Relaxed structures from a DFT study of these cases:
- the Rh-C pair (Rh on Cu's site and interstitial C) in Cu (Fm-3m); 108-site supercell
- Rh on Cu's site in Cu (Fm-3m); 108-site supercell
- interstitial C in Cu (Fm-3m); 108-site supercell

They can include metastable forms, forms that only their symmetry keeps from distorting, and reference structures, such as a clean host or a free molecule. Many lattices were held, and may come from another functional. Learned potentials proposed many of the starting structures, and made any amorphous part.

A supercell with Rh in place of Cu and interstitial C (1 C, 107 Cu and 1 Rh atoms), relaxed in r2SCAN:
109
Lattice="0 0 10.7158 10.7158 0 0 0 10.7158 0" pbc="T T T"
Cu 1.786 0 1.783
Cu 5.214 0 1.806
C 7.144 0 1.781
Cu 9.074 0 1.806
Cu 0.032 1.813 1.79
Cu 3.54 1.813 1.79
Cu 7.144 1.93 1.806
Cu 1.786 3.586 1.792
Cu 5.331 3.604 1.79
Cu 8.957 3.604 1.79
Cu 0.014 5.358 1.792
Cu 3.558 5.358 1.792
Cu 7.144 5.358 1.783
Cu 1.786 7.13 1.792
Cu 5.331 7.112 1.79
Cu 8.957 7.112 1.79
Cu 7.144 8.786 1.806
Cu 0.032 8.903 1.79
Cu 3.54 8.903 1.79
Cu 0.027 0 3.596
Cu 3.545 0 3.596
Cu 1.786 1.799 3.588
Cu 5.332 1.812 3.598
Cu 8.956 1.812 3.598
Cu 0.009 3.581 3.581
Cu 3.563 3.581 3.581
Cu 7.144 3.599 3.596
Cu 1.786 5.358 3.582
Cu 5.345 5.358 3.588
Cu 8.943 5.358 3.588
Cu 0.009 7.135 3.581
Cu 3.563 7.135 3.581
Cu 7.144 7.117 3.596
Cu 1.786 8.917 3.588
Cu 5.332 8.904 3.598
Cu 8.956 8.904 3.598
Cu 7.144 0 3.685
Cu 1.786 0 5.363
Cu 5.34 0 5.382
Cu 8.948 0 5.382
Cu 0.006 1.793 5.367
Cu 3.565 1.793 5.367
Cu 7.144 1.804 5.382
Cu 1.786 3.579 5.361
Cu 5.351 3.578 5.367
Cu 8.937 3.578 5.367
Cu 0.007 5.358 5.361
Cu 3.565 5.358 5.361
Cu 7.144 5.358 5.363
Cu 1.786 7.137 5.361
Cu 5.351 7.137 5.367
Cu 8.937 7.137 5.367
Cu 0.006 8.923 5.367
Cu 3.565 8.923 5.367
Cu 7.144 8.912 5.382
Cu 0.021 0 7.134
Cu 3.55 0 7.134
Cu 1.786 1.797 7.136
Cu 5.344 1.8 7.143
Cu 8.944 1.8 7.143
Cu 0.008 3.58 7.138
Cu 3.564 3.58 7.138
Cu 7.144 3.593 7.134
Cu 1.786 5.358 7.137
Cu 5.347 5.358 7.136
Cu 8.941 5.358 7.136
Cu 0.008 7.136 7.138
Cu 3.564 7.136 7.138
Cu 7.144 7.122 7.134
Cu 1.786 8.919 7.136
Cu 5.344 8.915 7.143
Cu 8.944 8.915 7.143
Cu 7.144 0 7.157
Cu 1.786 0 8.917
Cu 5.302 0 8.886
Cu 8.986 0 8.886
Cu 0.024 1.801 8.914
Cu 3.548 1.801 8.914
Cu 7.144 1.842 8.886
Cu 1.786 3.583 8.918
Cu 5.343 3.596 8.914
Cu 8.944 3.596 8.914
Cu 0.011 5.358 8.918
Cu 3.561 5.358 8.918
Cu 7.144 5.358 8.917
Cu 1.786 7.133 8.918
Cu 5.343 7.12 8.914
Cu 8.944 7.12 8.914
Cu 0.024 8.915 8.914
Cu 3.548 8.915 8.914
Cu 7.144 8.874 8.886
Rh 7.144 0 10.624
Cu 0.022 0 10.696
Cu 3.55 0 10.696
Cu 1.786 1.799 10.706
Cu 5.303 1.841 10.684
Cu 8.985 1.841 10.684
Cu 0.018 3.589 10.709
Cu 3.554 3.589 10.709
Cu 7.144 3.594 10.696
Cu 1.786 5.358 10.709
Cu 5.345 5.358 10.706
Cu 8.943 5.358 10.706
Cu 0.018 7.126 10.709
Cu 3.554 7.126 10.709
Cu 7.144 7.122 10.696
Cu 1.786 8.917 10.706
Cu 5.303 8.875 10.684
Cu 8.985 8.875 10.684

A supercell with Rh in place of Cu and interstitial C (1 C, 107 Cu and 1 Rh atoms), relaxed in r2SCAN:
109
Lattice="0 0 10.7158 10.7158 0 0 0 10.7158 0" pbc="T T T"
Cu 1.808 0.02 1.787
Cu 5.313 0.018 1.811
Cu 8.965 0.135 1.821
Cu 0.035 1.823 1.791
Cu 3.564 1.801 1.789
Cu 7.126 1.831 1.811
Cu 1.798 3.578 1.789
Cu 5.343 3.579 1.789
Cu 8.936 3.581 1.792
Cu 0.021 5.337 1.79
Cu 3.566 5.346 1.789
Cu 7.124 5.336 1.787
Cu 8.931 7.031 1.787
Cu 1.807 7.123 1.79
Cu 5.321 7.109 1.791
Cu 0.113 8.928 1.787
Cu 3.563 8.924 1.792
Cu 7.008 8.895 1.821
C 8.911 8.949 1.767
Cu 0.028 0.025 3.6
Cu 3.565 0.013 3.591
Cu 7.121 0.023 3.595
Cu 1.796 1.799 3.582
Cu 5.345 1.799 3.586
Cu 8.935 1.823 3.607
Cu 0.016 3.576 3.588
Cu 3.569 3.574 3.582
Cu 7.131 3.579 3.591
Cu 5.345 5.348 3.582
Cu 8.933 5.337 3.593
Cu 1.793 5.351 3.58
Cu 0.024 7.12 3.596
Cu 3.568 7.128 3.588
Cu 7.119 7.116 3.6
Cu 1.807 8.926 3.593
Cu 5.321 8.925 3.607
Cu 8.931 8.928 3.685
Cu 1.792 0.006 5.364
Cu 5.349 0.007 5.368
Cu 8.931 0.02 5.38
Cu 0.01 1.799 5.368
Cu 3.569 1.796 5.365
Cu 7.136 1.795 5.368
Cu 1.792 3.575 5.364
Cu 5.348 3.575 5.365
Cu 8.933 3.578 5.37
Cu 0.008 5.351 5.365
Cu 3.569 5.352 5.364
Cu 7.138 5.351 5.364
Cu 1.793 7.136 5.365
Cu 5.345 7.134 5.368
Cu 8.933 7.123 5.379
Cu 0.021 8.926 5.379
Cu 3.566 8.927 5.37
Cu 7.124 8.929 5.38
Cu 0.019 0.013 7.137
Cu 3.565 0.008 7.137
Cu 7.133 0.011 7.146
Cu 1.793 1.796 7.141
Cu 5.347 1.797 7.136
Cu 8.933 1.801 7.136
Cu 0.01 3.574 7.141
Cu 3.569 3.575 7.141
Cu 7.136 3.579 7.137
Cu 8.933 5.346 7.138
Cu 1.792 5.352 7.141
Cu 5.348 5.351 7.141
Cu 0.016 7.128 7.14
Cu 3.569 7.133 7.141
Cu 7.131 7.125 7.137
Cu 1.798 8.927 7.138
Cu 5.343 8.926 7.136
Cu 8.936 8.924 7.135
Cu 1.796 0.007 8.921
Cu 5.328 0.005 8.9
Cu 8.955 0.018 8.885
Cu 0.014 1.799 8.917
Cu 3.564 1.797 8.918
Cu 7.139 1.816 8.9
Cu 1.793 3.575 8.92
Cu 5.347 3.58 8.918
Cu 8.933 3.579 8.915
Cu 0.01 5.348 8.917
Cu 7.136 5.348 8.921
Cu 3.569 5.351 8.92
Cu 1.796 7.134 8.917
Cu 5.345 7.13 8.917
Cu 8.935 7.109 8.893
Cu 0.035 8.925 8.893
Cu 3.564 8.926 8.915
Cu 7.126 8.905 8.885
Cu 8.965 8.895 10.58
Cu 0.023 0.023 10.693
Cu 3.574 0.011 10.705
Rh 7.126 0.018 10.698
Cu 1.796 1.795 10.708
Cu 5.328 1.816 10.711
Cu 8.955 1.831 10.698
Cu 0.019 3.579 10.703
Cu 3.565 3.579 10.708
Cu 7.133 3.57 10.705
Cu 5.349 5.348 10.708
Cu 8.931 5.336 10.696
Cu 1.792 5.351 10.71
Cu 0.028 7.116 10.691
Cu 3.565 7.125 10.703
Cu 7.121 7.12 10.693
Cu 1.808 8.929 10.696
Cu 5.313 8.905 10.698

A supercell with Rh in place of Cu and interstitial C (1 C, 107 Cu and 1 Rh atoms), relaxed in r2SCAN:
109
Lattice="0 0 10.7158 10.7158 0 0 0 10.7158 0" pbc="T T T"
Rh 7.177 0 0.021
Cu 10.688 0 0.024
Cu 1.762 1.806 0.023
Cu 5.356 1.831 0.023
Cu 8.953 1.824 0.013
Cu -0.001 3.588 0.006
Cu 3.566 3.601 0.021
Cu 7.152 3.582 0.005
Cu 1.776 5.358 0.013
Cu 5.369 5.358 0.013
Cu 8.932 5.358 0.008
Cu -0.001 7.128 0.006
Cu 3.566 7.115 0.021
Cu 7.152 7.134 0.005
Cu 1.762 8.91 0.023
Cu 5.356 8.885 0.023
Cu 8.953 8.892 0.013
Cu 3.574 0 0.119
Cu 1.764 0 1.813
Cu 5.358 0 1.83
Cu 8.961 0 1.828
Cu 0.001 1.798 1.801
Cu 3.564 1.809 1.815
Cu 7.154 1.818 1.817
Cu 1.781 3.583 1.798
Cu 5.36 3.589 1.799
Cu 8.937 3.587 1.798
Cu -0.001 5.358 1.798
Cu 3.57 5.358 1.799
Cu 7.153 5.358 1.793
Cu 1.781 7.133 1.798
Cu 5.36 7.127 1.799
Cu 8.937 7.129 1.798
Cu 0.001 8.918 1.801
Cu 3.564 8.907 1.815
Cu 7.154 8.898 1.817
Cu 0 0 3.584
Cu 3.568 0 3.579
Cu 7.157 0 3.568
Cu 1.776 1.801 3.577
Cu 5.367 1.803 3.575
Cu 8.937 1.8 3.58
Cu 0 3.581 3.576
Cu 3.571 3.584 3.574
Cu 7.152 3.586 3.578
Cu 1.781 5.358 3.575
Cu 5.363 5.358 3.576
Cu 8.937 5.358 3.576
Cu 0 7.134 3.576
Cu 3.571 7.132 3.574
Cu 7.152 7.129 3.578
Cu 1.776 8.915 3.577
Cu 5.367 8.913 3.575
Cu 8.937 8.916 3.58
Cu 1.77 0 5.337
Cu 5.381 0 5.33
Cu 8.927 0 5.344
Cu 3.572 1.809 5.333
Cu 7.152 1.793 5.348
Cu 5.362 3.583 5.349
Cu 3.572 5.358 5.348
Cu 5.362 7.133 5.349
Cu 3.572 8.907 5.333
Cu 7.152 8.922 5.348
Cu 10.711 1.797 5.351
Cu 1.784 3.582 5.351
Cu 8.933 3.582 5.352
Cu 7.152 5.358 5.353
Cu 10.715 5.358 5.352
Cu 1.784 7.134 5.351
Cu 8.933 7.134 5.352
Cu 10.711 8.919 5.351
Cu 3.577 0 7.021
Cu 7.167 0 7.124
Cu 10.69 0 7.108
Cu 1.764 1.809 7.119
Cu 5.375 1.812 7.114
Cu 8.932 1.803 7.123
Cu 3.571 3.597 7.122
Cu 7.151 3.585 7.133
Cu 10.71 3.584 7.134
Cu 1.777 5.358 7.13
Cu 5.367 5.358 7.129
Cu 8.933 5.358 7.133
Cu 3.571 7.119 7.122
Cu 7.151 7.131 7.133
Cu 10.71 7.132 7.134
Cu 1.764 8.906 7.119
Cu 5.375 8.904 7.114
Cu 8.932 8.912 7.123
Cu 1.639 0 8.922
C 3.534 0 8.926
Cu 5.44 0 8.911
Cu 8.961 0 8.904
Cu 7.165 1.822 8.91
Cu 10.694 1.817 8.924
Cu 3.559 1.909 8.927
Cu 1.763 3.601 8.927
Cu 5.373 3.601 8.925
Cu 8.931 3.59 8.925
Cu 3.569 5.358 8.927
Cu 7.153 5.358 8.928
Cu 10.705 5.358 8.926
Cu 1.763 7.115 8.927
Cu 5.373 7.115 8.925
Cu 8.931 7.126 8.925
Cu 3.559 8.807 8.927
Cu 7.165 8.894 8.91
Cu 10.694 8.899 8.924
